Relaxed crystal structures

PbZrO3 (Pbam), relaxed in PBE0:
{"group": "Pbam", "cell": {"a": 5.92, "b": 11.797, "c": 8.205}, "sites": [["Pb", "4g", 0.6981, 0.1315, 0], ["Pb", "4h", 0.6891, 0.1253, 0.5], ["Zr", "8i", 0.2386, 0.1233, 0.2504], ["O", "4g", 0.3003, 0.0993, 0], ["O", "4h", 0.2766, 0.1537, 0.5], ["O", "8i", 0.0325, 0.2615, 0.2223], ["O", "4f", 0, 0.5, 0.2944], ["O", "4e", 0, 0, 0.2673]]}

CaPbZr2O6 (Pmc21), relaxed in r2SCAN:
{"group": "Pmc2_1", "cell": {"a": 8.165, "b": 5.742, "c": 5.8}, "sites": [["Ca", "2a", 0, 0.7464, 0.05], ["Pb", "2b", 0.5, 0.7617, 1.0264], ["Zr", "4c", 0.2414, 0.7487, 0.5077], ["O", "2a", 0, 0.8494, 0.4598], ["O", "2b", 0.5, 0.6979, 0.474], ["O", "4c", 0.1896, 0.4606, 0.2855], ["O", "4c", 0.2739, 0.0523, 0.6937]]}

LaSmZr2O7 (Imma), relaxed in r2SCAN:
{"group": "Imma", "cell": {"a": 7.566, "b": 7.588, "c": 10.723}, "sites": [["Zr", "4a", 0, 0, 0], ["Zr", "4c", 0.25, 0.25, 0.25], ["Sm", "4b", 0, 0, 0.5], ["La", "4d", 0.25, 0.25, 0.75], ["O", "4e", 0, 0.25, 0.6191], ["O", "4e", 0, 0.25, 0.3344], ["O", "4e", 0, 0.25, 0.9169], ["O", "16j", 0.2107, 0.4577, 0.1237]]}

Ca2PbZr3O9 (Pnma), relaxed in r2SCAN:
{"group": "Pbnm", "cell": {"a": 5.67, "b": 5.789, "c": 24.347}, "sites": [["Ca", "8d", 0.9905, 0.0485, 0.0824], ["Pb", "4c", 0.0089, -0.0047, 0.25], ["Zr", "4b", 0, 0.5, 0], ["Zr", "8d", 1.0006, 0.503, 0.1632], ["O", "8d", 0.1048, 0.4582, 0.0818], ["O", "4c", 0.938, 0.4925, 0.25], ["O", "8d", 0.7073, 0.2866, 0.1455], ["O", "8d", 0.3069, 0.6905, 0.1754], ["O", "8d", 0.6986, 0.2999, 0.0183]]}

Sr2PbZr3O9 (Pnma), relaxed in r2SCAN:
{"group": "Pbnm", "cell": {"a": 5.833, "b": 5.854, "c": 24.707}, "sites": [["Sr", "8d", 0.9954, 0.0315, 0.0829], ["Pb", "4c", 0.0134, 0.0496, 0.25], ["Zr", "4b", 0, 0.5, 0], ["Zr", "8d", 0.9976, 0.5094, 0.165], ["O", "8d", 0.0731, 0.4804, 0.0829], ["O", "4c", 0.9527, 0.4679, 0.25], ["O", "8d", 0.7248, 0.2723, 0.1512], ["O", "8d", 0.289, 0.7066, 0.1744], ["O", "8d", 0.7153, 0.2847, 0.0126]]}

Ca2PbZr3O9 (Pnma), relaxed in r2SCAN:
{"group": "Pbnm", "cell": {"a": 17.044, "b": 5.801, "c": 8.091}, "sites": [["Pb", "4c", 0.9982, 0.0218, 0.25], ["Ca", "4c", 0.3299, 0.0459, 0.25], ["Ca", "4c", 0.6608, 0.0489, 0.25], ["Zr", "4b", 0, 0.5, 0], ["Zr", "8d", 0.3299, 0.4966, -0.002], ["O", "4c", 0.0334, 0.4938, 0.25], ["O", "4c", 0.3579, 0.4566, 0.25], ["O", "4c", 0.7041, 0.4612, 0.25], ["O", "8d", 0.2312, 0.3027, 0.0523], ["O", "8d", 0.5725, 0.2852, 0.051], ["O", "8d", 0.8993, 0.2968, 0.0504]]}

SrCaPbZr3O9 (Pnma), relaxed in r2SCAN:
{"group": "Pbnm", "cell": {"a": 17.242, "b": 5.829, "c": 8.155}, "sites": [["Pb", "4c", 0.9986, 0.0202, 0.25], ["Sr", "4c", 0.3294, 0.0325, 0.25], ["Ca", "4c", 0.6621, 0.0459, 0.25], ["Zr", "4b", 0, 0.5, 0], ["Zr", "8d", 0.3312, 0.4953, -0.0048], ["O", "4c", 0.028, 0.493, 0.25], ["O", "4c", 0.3556, 0.477, 0.25], ["O", "4c", 0.7014, 0.4641, 0.25], ["O", "8d", 0.2361, 0.2888, 0.0406], ["O", "8d", 0.573, 0.2833, 0.0481], ["O", "8d", 0.901, 0.2954, 0.0488]]}

Ca5Pb3Zr8O24 (Pmc21), relaxed in r2SCAN:
{"group": "Pmc2_1", "cell": {"a": 32.505, "b": 5.685, "c": 5.792}, "sites": [["Pb", "2a", 0, 0.7405, 0.005], ["Pb", "4c", 0.3743, 0.7603, 0.0043], ["Ca", "4c", 0.1254, 0.7592, 0.9555], ["Ca", "4c", 0.2488, 0.741, 0.0519], ["Ca", "2b", 0.5, 0.7452, 0.0525], ["Zr", "4c", 0.065, 0.7496, 0.5004], ["Zr", "4c", 0.187, 0.7499, 0.5036], ["Zr", "4c", 0.3091, 0.7503, 0.5073], ["Zr", "4c", 0.439, 0.7489, 0.5074], ["O", "2a", 0, 0.811, 0.5136], ["O", "4c", 0.0558, 0.4441, 0.3128], ["O", "4c", 0.0782, 0.0419, 0.7178], ["O", "4c", 0.1259, 0.6452, 0.5457], ["O", "4c", 0.1734, 0.051, 0.7042], ["O", "4c", 0.2007, 0.4488, 0.3037], ["O", "4c", 0.2482, 0.8547, 0.4618], ["O", "4c", 0.2958, 0.4583, 0.2893], ["O", "4c", 0.3182, 0.0557, 0.6947], ["O", "4c", 0.3741, 0.6896, 0.4924], ["O", "4c", 0.4304, 0.0562, 0.6942], ["O", "4c", 0.4523, 0.4563, 0.2915], ["O", "2b", 0.5, 0.85, 0.462]]}

Ca5Pb3Zr8O24 (R3), relaxed in r2SCAN:
{"group": "R3", "cell": {"a": 11.469, "c": 14.384}, "sites": [["Pb", "9b", 0.4956, 0, 0.003], ["Ca", "3a", 0, 0, 0.012], ["Ca", "3a", 0, 0, 0.5126], ["Ca", "9b", 0.4976, -0.0003, 0.5138], ["Zr", "3a", 0, 0, 0.2377], ["Zr", "9b", 0.5033, 0.0029, 0.2374], ["Zr", "3a", 0, 0, 0.7383], ["Zr", "9b", 0.4993, -0.0032, 0.7398], ["O", "9b", 0.7929, 0.9927, 0.9753], ["O", "9b", 0.2798, 0.9941, 0.9754], ["O", "9b", 0.7792, 0.494, 0.9741], ["O", "9b", 0.2778, 0.4911, 0.9754], ["O", "9b", 0.0056, 0.2076, 0.4756], ["O", "9b", 0.5088, 0.2059, 0.4748], ["O", "9b", 0.0045, 0.7012, 0.4769], ["O", "9b", 0.5054, 0.7047, 0.4749]]}
